Relaxed structures from a DFT study of a Ge dangling bond (backed by three Ge) near the interface of Al2O3 on Ge(001)

They can include metastable forms and reference structures, such as a clean host or a free molecule. Learned potentials proposed many of the starting structures, and made any amorphous part.

A reaction's end (Al52Ge96H5O91, net moment 1 μB), relaxed in r2SCAN:
244
Lattice="11.3521 0 0 0 11.3521 0 0.9681 0.4424 29.8057" pbc="T T T"
O 8.528 8.727 0.078
Ge 5.053 10.559 0.439
Ge 2.057 1.951 0.545
Ge 4.407 4.233 0.489
Ge 10.585 4.855 0.597
Ge 7.485 1.432 0.701
Ge 1.061 6.533 0.822
Ge 7.459 7.429 0.834
Ge 9.878 9.691 0.887
Ge 3.37 0.305 1.886
Ge 5.981 2.937 1.93
Ge 0.302 3.028 1.935
Ge 3.089 5.758 1.941
Ge 5.861 8.8 2.006
Ge 8.866 5.811 2.061
Ge 0.25 8.467 2.087
Ge 8.793 0.069 2.192
Ge 1.764 10.121 3.229
Ge 4.481 7.254 3.341
Ge 10.311 1.542 3.406
Ge 7.358 4.408 3.374
Ge 4.64 1.589 3.504
Ge 1.779 4.313 3.462
Ge 10.184 7.207 3.609
Ge 7.356 10.012 3.556
Ge 0.38 0.125 4.798
Ge 8.818 2.97 4.786
Ge 5.951 5.853 4.786
Ge 3.093 8.681 4.769
Ge 5.993 0.136 4.919
Ge 3.184 2.954 4.911
Ge 0.325 5.743 4.865
Ge 8.79 8.643 4.974
Ge 1.706 7.24 6.242
Ge 4.528 10.054 6.248
Ge 1.75 1.528 6.291
Ge 7.432 1.567 6.282
Ge 4.582 4.426 6.27
Ge 10.23 4.361 6.258
Ge 7.357 7.204 6.308
Ge 10.269 10.095 6.267
Ge 8.854 0.154 7.697
Ge 0.293 2.956 7.677
Ge 5.997 2.994 7.683
Ge 3.142 5.833 7.668
Ge 8.82 5.786 7.679
Ge 0.29 8.639 7.682
Ge 5.947 8.657 7.685
Ge 3.153 11.46 7.699
Ge 4.575 1.551 9.104
Ge 10.251 1.565 9.129
Ge 1.714 4.399 9.09
Ge 7.425 4.379 9.108
Ge 4.543 7.244 9.099
Ge 10.219 7.218 9.117
Ge 1.714 10.055 9.087
Ge 7.395 10.076 9.094
Ge 6.019 0.165 10.543
Ge 3.102 2.938 10.51
Ge 8.82 2.966 10.542
Ge 5.997 5.827 10.463
Ge 11.659 5.812 10.544
Ge 3.109 8.645 10.501
Ge 8.792 8.647 10.53
Ge 11.684 11.491 10.5
Ge 4.57 4.397 11.818
Ge 4.519 10.083 11.873
Ge 10.235 10.115 11.884
Ge 1.695 1.524 12.004
Ge 7.445 1.566 12.018
Ge 10.262 4.349 11.958
Ge 7.355 7.216 11.955
Ge 1.706 7.274 11.973
Ge 5.941 3.046 13.308
Ge 3.183 5.781 13.252
Ge 8.833 5.783 13.325
Ge 5.876 8.673 13.303
Ge 11.629 8.769 13.352
Ge 3.149 11.436 13.392
Ge 8.958 11.516 13.416
Ge 11.562 2.866 13.46
Ge 1.81 4.318 14.637
Ge 7.36 10.096 14.603
Ge 4.656 1.498 14.727
Ge 10.196 7.311 14.685
Ge 7.454 4.331 14.776
Ge 4.477 7.214 14.752
Ge 1.645 10.161 14.916
Ge 10.129 1.629 15.151
Ge 11.769 5.884 15.828
Ge 6.457 0.501 15.98
Ge 6.261 6.066 15.986
Ge 8.562 8.582 16.029
Ge 3.112 2.798 16.102
Ge 2.778 8.367 16.15
Ge 7.937 2.482 16.371
Ge 0.57 0.444 16.567
O 7.465 7.248 16.679
O 1.493 7.066 16.828
H 11.047 5.191 16.997
O 1.771 1.915 17.09
O 6.373 3.145 17.379
O 9.101 9.507 17.383
H 5.953 11.521 17.372
O 3.577 9.13 17.47
O 3.579 3.558 17.648
O 5.771 5.857 17.717
O 8.702 2.332 18.061
O 11.711 11.004 18.088
O 6.473 9.162 18.199
Al 5.244 4.232 18.392
Al 6.597 7.354 18.539
Al 1.841 3.15 18.568
Al 0.987 6.765 18.586
Al 4.779 9.182 18.688
O 1.679 5.094 18.817
Al 7.043 2.42 18.977
O 11.41 3.063 18.981
Al 8.34 9.379 18.986
O 5.765 1.293 19.233
O 1.267 8.328 19.203
O 10.745 6.213 19.33
O 8.133 7.582 19.391
Al 11.692 9.784 19.383
Al 9.865 2.226 19.531
O 5.055 7.682 19.576
O 6.609 3.963 19.733
O 4.36 4.779 19.828
O 10.056 9.171 19.838
O 4.449 10.399 19.928
Al 11.199 4.585 20.03
O 7.697 10.663 20.048
O 2.486 3.014 20.226
Al 6.013 11.301 20.22
O 8.101 1.892 20.349
Al 2.704 4.93 20.336
Al 9.777 7.441 20.321
O 10.257 0.702 20.555
O 9.764 3.745 20.681
O 1.35 10.703 20.699
Al 5.616 4.43 21.133
O 2.955 6.575 21.096
Al 3.088 10.479 21.088
Al 8.541 0.322 21.345
O 1.053 4.972 21.292
Al 4.523 7.501 21.266
Al 8.4 3.128 21.602
Al 11.612 0.446 21.653
O 5.646 6.126 21.704
O 11.162 7.388 21.718
O 8.767 6.978 21.815
Al 2.719 2.394 21.871
Al 1.391 6.623 21.929
O 3.437 0.657 22.021
O 3.503 8.995 22.006
O 6.251 11.523 21.999
O 4.564 3.299 22.063
O 6.234 8.514 22.113
O 0.957 1.903 22.327
O 7.258 4.216 22.346
Al 7.065 6.98 22.283
O 8.811 1.68 22.577
O 8.489 10.345 22.674
Al 10.03 7.111 23.048
Al 4.894 0.603 23.068
Al 6.747 9.875 23.108
O 11.26 10.897 23.16
O 2.571 3.256 23.5
O 1.7 6.729 23.598
Al 4.294 3.462 23.809
Al 3.839 9.068 23.762
O 5.097 10.379 23.875
Al 0.896 2.692 24.047
O 7.385 6.441 23.956
Al 9.743 10.259 23.964
Al 7.102 4.588 24.103
O 10.373 5.793 24.228
O 9.995 8.465 24.171
O 4.821 1.832 24.32
Al 8.853 1.837 24.29
O 4.42 7.596 24.387
O 10.286 2.893 24.453
O 5.296 4.773 24.53
O 7.363 2.765 24.585
O 2.576 10.024 24.642
Al 1.036 10.916 24.564
Al 12.118 5.932 24.727
O 7.127 9.123 24.836
O 9.02 11.571 25.001
O 1.314 1.237 25.056
O 0.862 4.244 25.181
Al 9.925 4.41 25.376
Al 4.887 6.34 25.439
Al 7.622 7.47 25.377
O 11.207 10.069 25.595
O 8.154 4.716 25.683
Al 10.697 8.274 25.921
Al 5.168 1.474 26.061
O 6.575 0.388 26.187
O 11.994 6.975 26.163
Al 7.297 3.244 26.341
Al 6.413 9.98 26.274
O 9.032 7.638 26.408
Al 3.243 10.153 26.366
O 3.713 0.588 26.465
O 6.32 6.883 26.472
O 2.74 3.102 26.68
O 3.752 5.866 26.721
Al 8.387 11.673 26.739
Al 2.11 1.436 26.768
O 5.647 2.984 26.829
O 8.523 2.155 26.915
Al 0.932 3.838 26.949
O 2.756 8.507 26.945
O 4.874 9.608 26.962
O 10.451 4.138 27.068
O 1.682 10.975 27.232
Al 2.161 6.836 27.265
O 7.914 9.962 27.317
O 11.895 2.179 27.452
Al 11.258 10.554 27.454
Al 3.467 4.34 27.642
O 9.972 11.726 27.599
O 10.702 8.882 27.656
Al 10.127 2.238 27.792
O 1.758 5.093 27.885
H 10.31 5.329 28.032
Al 8.958 8.658 27.961
H 10.938 6.768 28.209
Al 6.352 6.824 28.284
Al 3.845 8.624 28.443
O 10.404 6.114 28.685
O 6.238 5.177 28.866
O 7.91 7.52 28.909
H 5.589 10.491 28.896
O 2.558 1.384 28.992
O 2.469 7.373 28.968
Al 2.12 11.053 29.006
O 5.167 7.74 29.073
O 11.76 10.772 29.306
O 9.603 2.628 29.434
O 3.955 3.766 29.377
O 3.302 9.951 29.448
O 7.344 0.744 29.668

A reaction's end (Al52Ge96H5O91, net moment 1 μB), relaxed in r2SCAN:
244
Lattice="11.3521 0 0 0 11.3521 0 0.9681 0.4424 29.8057" pbc="T T T"
O 8.433 8.748 0.056
Ge 5.049 10.563 0.425
Ge 2.06 1.941 0.504
Ge 4.413 4.274 0.457
Ge 7.499 1.434 0.688
Ge 10.527 4.991 0.723
Ge 1.081 6.584 0.827
Ge 9.772 9.638 0.784
Ge 7.111 7.018 0.876
H 6.041 5.852 1.131
Ge 0.249 3.038 1.819
Ge 3.358 0.311 1.885
Ge 6.011 2.99 1.925
Ge 3.093 5.784 1.958
Ge 5.914 8.805 1.952
Ge 0.206 8.521 2.064
Ge 8.799 0.045 2.179
Ge 8.852 5.921 2.19
Ge 1.74 10.147 3.208
Ge 4.474 7.323 3.315
Ge 10.277 1.577 3.358
Ge 1.712 4.341 3.4
Ge 7.373 4.426 3.409
Ge 4.632 1.634 3.466
Ge 7.332 10.037 3.532
Ge 10.197 7.297 3.656
Ge 0.358 0.167 4.774
Ge 8.807 2.979 4.809
Ge 5.92 5.885 4.775
Ge 3.066 8.707 4.768
Ge 5.971 0.169 4.903
Ge 3.131 2.985 4.869
Ge 0.314 5.776 4.877
Ge 8.761 8.697 5.001
Ge 4.54 4.457 6.234
Ge 1.697 7.265 6.243
Ge 4.509 10.084 6.233
Ge 1.73 1.555 6.275
Ge 7.411 1.578 6.282
Ge 10.221 4.383 6.258
Ge 7.333 7.223 6.302
Ge 10.249 10.148 6.262
Ge 3.136 0.134 7.694
Ge 8.834 0.181 7.716
Ge 0.286 2.981 7.683
Ge 5.962 3.02 7.663
Ge 8.802 5.807 7.68
Ge 3.128 5.856 7.676
Ge 0.27 8.672 7.676
Ge 5.927 8.683 7.683
Ge 4.559 1.573 9.097
Ge 10.237 1.593 9.131
Ge 1.706 4.42 9.093
Ge 7.398 4.399 9.094
Ge 10.202 7.244 9.11
Ge 4.531 7.266 9.098
Ge 1.699 10.08 9.08
Ge 7.379 10.091 9.096
Ge 6.001 0.184 10.544
Ge 11.67 0.161 10.505
Ge 3.094 2.959 10.518
Ge 8.798 2.99 10.543
Ge 5.984 5.848 10.468
Ge 11.644 5.835 10.543
Ge 3.094 8.666 10.504
Ge 8.778 8.666 10.539
Ge 4.563 4.414 11.823
Ge 4.507 10.099 11.874
Ge 10.228 10.131 11.886
Ge 1.689 1.538 12.004
Ge 7.433 1.58 12.016
Ge 10.249 4.368 11.952
Ge 7.345 7.231 11.958
Ge 1.696 7.289 11.972
Ge 5.936 3.061 13.317
Ge 3.173 5.795 13.261
Ge 8.826 5.8 13.332
Ge 5.864 8.687 13.311
Ge 11.621 8.784 13.358
Ge 3.139 11.449 13.402
Ge 8.947 11.53 13.423
Ge 11.553 2.883 13.461
Ge 1.803 4.328 14.644
Ge 7.353 10.105 14.608
Ge 4.652 1.507 14.731
Ge 10.194 7.323 14.691
Ge 7.457 4.339 14.779
Ge 4.471 7.223 14.759
Ge 1.64 10.167 14.921
Ge 10.127 1.644 15.149
Ge 11.762 5.892 15.838
Ge 6.444 0.498 15.993
Ge 6.264 6.073 15.995
Ge 8.557 8.592 16.036
Ge 3.111 2.807 16.109
Ge 2.77 8.368 16.167
Ge 7.914 2.488 16.397
Ge 0.57 0.454 16.58
O 7.473 7.248 16.673
O 1.493 7.066 16.835
H 11.036 5.198 17.003
O 1.771 1.922 17.093
O 6.383 3.147 17.381
O 9.102 9.518 17.384
H 5.932 11.538 17.388
O 3.581 9.134 17.474
O 3.591 3.557 17.649
O 5.78 5.859 17.723
O 8.705 2.324 18.07
O 11.715 11.004 18.091
O 6.474 9.155 18.196
Al 5.25 4.234 18.406
Al 1.839 3.154 18.583
Al 0.997 6.758 18.604
Al 6.599 7.355 18.562
Al 4.783 9.179 18.697
O 1.695 5.09 18.813
Al 7.054 2.415 18.998
O 11.408 3.06 18.989
Al 8.359 9.373 18.997
O 5.785 1.272 19.211
O 1.277 8.331 19.195
O 10.755 6.206 19.339
O 8.146 7.578 19.39
Al 11.703 9.783 19.395
Al 9.868 2.214 19.555
O 5.06 7.681 19.587
O 6.606 3.959 19.731
O 4.367 4.778 19.836
O 10.069 9.161 19.838
O 4.458 10.402 19.928
Al 11.196 4.577 20.049
O 7.711 10.654 20.051
O 2.494 3.008 20.23
Al 6.028 11.293 20.222
Al 2.712 4.925 20.345
Al 9.79 7.433 20.339
O 8.105 1.89 20.367
O 10.259 0.69 20.564
O 9.769 3.734 20.699
O 1.358 10.701 20.7
Al 5.628 4.423 21.148
O 2.958 6.574 21.093
Al 3.097 10.48 21.09
O 1.062 4.965 21.29
Al 4.531 7.496 21.283
Al 8.531 11.657 21.376
Al 8.415 3.112 21.635
Al 11.613 0.436 21.668
O 5.659 6.121 21.706
O 11.168 7.377 21.732
O 8.778 6.961 21.816
Al 2.726 2.385 21.879
Al 1.399 6.613 21.939
O 3.456 0.653 22.015
O 3.51 8.992 21.997
O 6.284 11.538 21.99
O 4.57 3.291 22.065
O 6.253 8.507 22.117
O 0.966 1.892 22.331
Al 7.079 6.97 22.297
O 7.261 4.204 22.351
O 8.829 1.664 22.595
O 8.502 10.326 22.696
Al 4.919 0.6 23.058
Al 10.032 7.088 23.068
Al 6.768 9.85 23.139
O 11.269 10.877 23.164
O 2.582 3.241 23.505
O 1.723 6.696 23.6
Al 4.305 3.449 23.818
Al 3.849 9.067 23.753
O 5.111 10.372 23.852
O 7.42 6.43 23.962
Al 9.764 10.229 24
Al 0.906 2.678 24.065
Al 7.119 4.58 24.117
O 10.39 5.76 24.229
O 9.984 8.43 24.198
O 4.84 1.818 24.316
Al 8.869 1.819 24.312
O 4.431 7.583 24.342
O 10.301 2.877 24.464
O 5.309 4.766 24.523
O 7.38 2.754 24.587
O 2.585 10.005 24.639
Al 1.043 10.898 24.573
Al 12.136 5.911 24.735
O 7.136 9.109 24.855
O 9.025 11.552 25.014
O 1.328 1.219 25.062
O 0.885 4.225 25.195
Al 9.944 4.393 25.405
Al 4.876 6.338 25.417
Al 7.659 7.459 25.394
O 11.203 10.05 25.585
O 8.167 4.699 25.698
Al 10.694 8.228 25.982
Al 5.183 1.443 26.057
O 12.007 6.95 26.157
O 6.585 11.707 26.198
Al 7.305 3.225 26.348
Al 6.439 9.947 26.315
O 6.31 6.879 26.434
Al 3.243 10.125 26.365
O 3.728 0.557 26.453
O 9.04 7.622 26.454
O 2.778 3.084 26.682
O 3.732 5.864 26.688
Al 2.14 1.418 26.776
O 5.654 2.955 26.82
Al 8.399 11.647 26.756
O 8.522 2.133 26.93
Al 0.967 3.813 26.964
O 2.753 8.486 26.962
O 4.877 9.583 26.965
O 10.481 4.061 27.074
O 1.696 10.949 27.226
Al 2.124 6.813 27.288
O 7.93 9.938 27.356
Al 11.267 10.545 27.443
O 11.943 2.15 27.483
Al 3.511 4.337 27.633
O 9.993 11.727 27.587
O 10.729 8.888 27.673
Al 10.156 2.232 27.773
O 1.789 5.057 27.919
Al 9.002 8.643 28.077
Al 6.346 6.8 28.23
H 10.495 5.088 28.344
Al 3.872 8.607 28.434
O 6.051 5.137 28.71
O 7.934 7.397 28.862
H 5.55 10.546 28.876
O 2.613 1.337 28.971
O 2.532 7.332 28.982
Al 2.123 11.017 29.002
O 10.508 5.729 29.103
O 5.225 7.767 29.065
O 11.763 10.785 29.307
O 9.641 2.593 29.438
O 3.949 3.742 29.396
O 3.299 9.912 29.465
O 7.304 0.796 29.675

A reaction's end (Al52Ge96H5O91, net moment 1 μB), relaxed in HSE06:
244
Lattice="11.3521 0 0 0 11.3521 0 0.9681 0.4424 29.8057" pbc="T T T"
O 8.533 8.724 0.074
Ge 2.047 1.952 0.549
Ge 4.392 4.234 0.488
Ge 5.036 10.546 0.461
Ge 10.587 4.85 0.614
Ge 7.468 1.43 0.691
Ge 1.058 6.537 0.822
Ge 7.463 7.434 0.82
Ge 9.874 9.692 0.872
Ge 3.356 0.304 1.894
Ge 5.971 2.938 1.927
Ge 3.085 5.76 1.947
Ge 0.31 3.038 1.956
Ge 5.869 8.796 2.015
Ge 8.861 5.816 2.061
Ge 0.244 8.474 2.083
Ge 8.792 0.075 2.181
Ge 1.759 10.122 3.231
Ge 4.482 7.254 3.344
Ge 10.309 1.544 3.405
Ge 7.352 4.409 3.371
Ge 4.636 1.591 3.504
Ge 1.784 4.32 3.474
Ge 10.181 7.21 3.606
Ge 7.362 10.017 3.557
Ge 0.376 0.126 4.8
Ge 8.813 2.972 4.783
Ge 5.949 5.853 4.788
Ge 3.091 8.682 4.769
Ge 5.993 0.138 4.917
Ge 3.187 2.956 4.918
Ge 0.323 5.748 4.866
Ge 8.791 8.647 4.975
Ge 1.704 7.243 6.243
Ge 4.528 10.055 6.247
Ge 1.747 1.53 6.292
Ge 7.43 1.569 6.282
Ge 4.584 4.427 6.275
Ge 10.227 4.362 6.256
Ge 7.356 7.206 6.308
Ge 10.269 10.097 6.27
Ge 8.851 0.154 7.697
Ge 0.29 2.958 7.676
Ge 5.997 2.993 7.686
Ge 3.14 5.834 7.669
Ge 8.818 5.787 7.678
Ge 0.289 8.641 7.684
Ge 5.945 8.658 7.685
Ge 3.153 11.461 7.699
Ge 4.574 1.55 9.107
Ge 10.248 1.566 9.129
Ge 1.712 4.399 9.091
Ge 7.425 4.38 9.11
Ge 4.541 7.245 9.101
Ge 10.217 7.218 9.118
Ge 1.714 10.056 9.088
Ge 7.394 10.075 9.096
Ge 6.018 0.164 10.546
Ge 3.099 2.937 10.511
Ge 8.817 2.966 10.544
Ge 5.996 5.828 10.464
Ge 11.657 5.811 10.546
Ge 3.106 8.643 10.504
Ge 8.79 8.645 10.533
Ge 11.684 11.493 10.499
Ge 4.568 4.396 11.817
Ge 4.518 10.081 11.874
Ge 10.236 10.115 11.881
Ge 1.693 1.523 12.005
Ge 7.444 1.564 12.022
Ge 10.262 4.346 11.959
Ge 7.354 7.213 11.959
Ge 1.702 7.273 11.978
Ge 5.938 3.046 13.309
Ge 3.179 5.776 13.253
Ge 8.833 5.779 13.328
Ge 5.873 8.669 13.305
Ge 11.627 8.772 13.355
Ge 3.148 11.435 13.391
Ge 8.962 11.515 13.415
Ge 11.557 2.861 13.462
Ge 1.803 4.315 14.639
Ge 7.361 10.096 14.596
Ge 4.649 1.502 14.725
Ge 10.189 7.314 14.687
Ge 7.45 4.329 14.78
Ge 4.474 7.207 14.753
Ge 1.652 10.158 14.918
Ge 10.128 1.622 15.153
Ge 11.771 5.894 15.83
Ge 6.458 0.506 15.969
Ge 6.259 6.064 15.995
Ge 8.55 8.581 16.033
Ge 3.101 2.794 16.107
Ge 2.782 8.36 16.156
Ge 7.934 2.484 16.372
Ge 0.575 0.437 16.562
O 7.451 7.254 16.673
O 1.503 7.066 16.821
H 11.051 5.215 17.011
O 1.764 1.909 17.084
O 6.37 3.143 17.379
O 9.091 9.498 17.384
H 5.957 11.508 17.358
O 3.59 9.116 17.468
O 3.572 3.547 17.647
O 5.78 5.849 17.722
O 8.7 2.338 18.051
O 11.711 10.989 18.073
O 6.474 9.158 18.211
Al 5.245 4.223 18.396
Al 6.597 7.353 18.543
Al 1.839 3.147 18.569
Al 0.982 6.756 18.581
Al 4.78 9.175 18.692
O 1.678 5.09 18.809
Al 7.04 2.405 18.968
O 11.407 3.06 18.977
Al 8.344 9.367 18.988
O 5.783 1.259 19.211
O 1.255 8.319 19.188
O 10.743 6.204 19.324
O 8.136 7.573 19.388
Al 11.691 9.776 19.372
Al 9.86 2.227 19.529
O 5.056 7.676 19.576
O 6.593 3.938 19.737
O 4.357 4.775 19.825
O 10.058 9.16 19.832
O 4.45 10.39 19.929
Al 11.196 4.578 20.023
O 7.707 10.651 20.051
O 2.483 3.012 20.225
Al 6.023 11.281 20.214
O 8.106 1.883 20.335
Al 2.7 4.925 20.328
Al 9.779 7.432 20.319
O 10.264 0.703 20.552
O 9.758 3.74 20.669
O 1.353 10.692 20.692
Al 5.609 4.424 21.132
O 2.947 6.57 21.089
Al 3.091 10.471 21.086
Al 8.549 0.316 21.337
O 1.052 4.964 21.278
Al 4.518 7.493 21.263
Al 11.619 0.438 21.646
Al 8.39 3.123 21.587
O 5.642 6.12 21.698
O 11.153 7.369 21.71
O 8.763 6.976 21.814
Al 2.721 2.389 21.869
Al 1.383 6.609 21.92
O 3.439 0.65 22.012
O 3.505 8.987 22.006
O 6.246 11.506 21.991
O 4.556 3.295 22.059
O 6.231 8.502 22.114
O 0.965 1.891 22.323
O 7.253 4.215 22.332
Al 7.061 6.971 22.28
O 8.805 1.679 22.562
O 8.489 10.342 22.665
Al 10.027 7.103 23.043
Al 4.892 0.59 23.058
Al 6.747 9.868 23.096
O 11.269 10.889 23.153
O 2.572 3.245 23.498
O 1.682 6.712 23.587
Al 4.294 3.449 23.804
Al 3.843 9.059 23.762
Al 9.749 10.252 23.945
O 5.099 10.371 23.867
Al 0.897 2.683 24.04
O 7.377 6.432 23.951
Al 7.096 4.581 24.089
O 10.367 5.788 24.225
O 9.999 8.461 24.159
O 4.819 1.819 24.308
Al 8.857 1.832 24.274
O 10.29 2.885 24.43
O 4.407 7.584 24.392
O 5.29 4.763 24.526
O 7.363 2.758 24.551
O 2.581 10.021 24.639
Al 1.038 10.909 24.562
Al 12.107 5.927 24.724
O 7.119 9.112 24.825
O 1.313 1.231 25.049
O 9.028 11.562 24.976
O 0.854 4.239 25.172
Al 9.923 4.393 25.36
Al 4.878 6.329 25.44
Al 7.608 7.463 25.369
O 11.21 10.06 25.585
O 8.152 4.698 25.659
Al 10.687 8.27 25.908
Al 5.17 1.46 26.049
O 11.99 6.979 26.152
O 6.578 11.728 26.16
Al 7.301 3.221 26.304
Al 6.405 9.974 26.256
O 9.021 7.637 26.391
Al 3.24 10.155 26.363
O 3.706 0.592 26.464
O 6.311 6.874 26.468
O 2.726 3.105 26.692
O 3.739 5.863 26.724
Al 8.391 11.659 26.703
Al 2.101 1.437 26.757
O 5.668 2.956 26.812
O 8.534 2.137 26.861
Al 0.915 3.834 26.939
O 2.75 8.511 26.949
O 4.868 9.613 26.947
O 10.439 4.123 27.051
O 1.675 10.979 27.221
Al 2.15 6.842 27.262
O 7.907 9.96 27.297
O 11.885 2.174 27.44
Al 11.252 10.548 27.44
O 10.685 8.879 27.639
O 9.966 11.716 27.578
Al 3.424 4.354 27.655
Al 10.117 2.229 27.768
O 1.733 5.098 27.875
Al 8.944 8.655 27.939
H 10.287 5.33 28.04
H 10.901 6.763 28.2
Al 6.34 6.828 28.282
Al 3.833 8.625 28.44
O 10.383 6.106 28.681
O 6.227 5.192 28.882
O 7.9 7.532 28.905
H 5.576 10.466 28.922
O 2.531 1.385 29.01
O 2.467 7.365 28.968
Al 2.109 11.055 28.993
O 5.16 7.75 29.062
O 11.753 10.758 29.289
O 9.565 2.61 29.401
O 3.938 3.772 29.383
O 3.287 9.954 29.436
O 7.311 0.74 29.702
